Relaxed crystal structures

Ca(HSeO3)2·H2O (P-1), relaxed in r2SCAN+rVV10:
{"group": "P-1", "cell": {"a": 6.654, "b": 6.892, "c": 7.323, "alpha": 71.49, "beta": 89.56, "gamma": 88.55}, "sites": [["Ca", "2i", 0.1193, 0.2728, 0.4257], ["H", "2i", 0.0127, 0.0411, 0.1561], ["H", "2i", 0.2955, 0.7115, 0.019], ["H", "2i", 0.3321, 0.9328, 0.8869], ["H", "2i", 0.4689, 0.7385, 0.7714], ["Se", "2i", 0.141, 0.3203, 0.9017], ["Se", "2i", 0.3494, 0.7539, 0.4645], ["O", "2i", 0.0927, 0.5797, 0.1483], ["O", "2i", 0.1115, 0.1528, 0.144], ["O", "2i", 0.1491, 0.1421, 0.7861], ["O", "2i", 0.1941, 0.9158, 0.5266], ["O", "2i", 0.2102, 0.5436, 0.5426], ["O", "2i", 0.4007, 0.799, 0.9414], ["O", "2i", 0.4694, 0.2949, 0.3466]]}

Ca(OH)2 (P-3m1), relaxed in r2SCAN+rVV10:
{"group": "P-3m1", "cell": {"a": 3.568, "c": 4.762}, "sites": [["Ca", "1a", 0, 0, 0], ["O", "2d", "1/3", "2/3", 0.2402], ["H", "2d", "1/3", "2/3", 0.4426]]}

Ca(OH)2 (R-3m), relaxed in r2SCAN+rVV10:
{"group": "R-3m", "cell": {"a": 3.553, "c": 15.393}, "sites": [["Ca", "3a", 0, 0, 0], ["O", "6c", 0, 0, 0.2584], ["H", "6c", 0, 0, 0.196]]}

Ca(OH)2 (P21/c), relaxed in r2SCAN+rVV10:
{"group": "P2_1/c", "cell": {"a": 5.354, "b": 6.035, "c": 5.923, "beta": 103.82}, "sites": [["Ca", "4e", 0.3139, 0.0691, 0.189], ["O", "4e", 0.0777, 0.3804, 0.2768], ["O", "4e", 0.403, 0.7634, 0.4949], ["H", "4e", 0.1376, 0.503, 0.1985], ["H", "4e", 0.2193, 0.7774, 0.4229]]}

Ca2O(OH)2 (R-3m), relaxed in r2SCAN+rVV10:
{"group": "R-3m", "cell": {"a": 3.476, "c": 22.645}, "sites": [["O", "3a", 0, 0, 0], ["Ca", "6c", 0, 0, 0.3938], ["O", "6c", 0, 0, 0.2211], ["H", "6c", 0, 0, 0.1785]]}

Ca3O2(OH)2 (R-3m), relaxed in r2SCAN+rVV10:
{"group": "R-3m", "cell": {"a": 3.445, "c": 30.947}, "sites": [["Ca", "3a", 0, 0, 0], ["O", "6c", 0, 0, 0.2892], ["Ca", "6c", 0, 0, 0.4219], ["O", "6c", 0, 0, 0.1269], ["H", "6c", 0, 0, 0.158]]}

Ca3O(OH)4 (R-3m), relaxed in r2SCAN+rVV10:
{"group": "R-3m", "cell": {"a": 3.508, "c": 36.949}, "sites": [["Ca", "3a", 0, 0, 0], ["Ca", "6c", 0, 0, 0.1298], ["O", "3b", 0, 0, 0.5], ["O", "6c", 0, 0, 0.3649], ["O", "6c", 0, 0, 0.2349], ["H", "6c", 0, 0, 0.391], ["H", "6c", 0, 0, 0.261]]}

Ca3O2(OH)2 (P63mc), relaxed in r2SCAN+rVV10:
{"group": "P6_3mc", "cell": {"a": 3.441, "c": 20.963}, "sites": [["Ca", "2b", "1/3", "2/3", 0.25], ["Ca", "2a", 0, 0, 0.3808], ["Ca", "2b", "1/3", "2/3", 0.6192], ["O", "2b", "1/3", "2/3", 0.8151], ["O", "2a", 0, 0, 0.1847], ["O", "2b", "1/3", "2/3", 0.4371], ["O", "2b", "1/3", "2/3", 0.062], ["H", "2b", "1/3", "2/3", 0.4829], ["H", "2b", "1/3", "2/3", 0.016]]}

Ca2H2O (P-3m1), relaxed in r2SCAN:
{"group": "P-3m1", "cell": {"a": 3.57, "c": 5.914}, "sites": [["O", "1a", 0, 0, 0], ["Ca", "2d", "1/3", "2/3", 0.225], ["H", "2d", "1/3", "2/3", 0.6255]]}
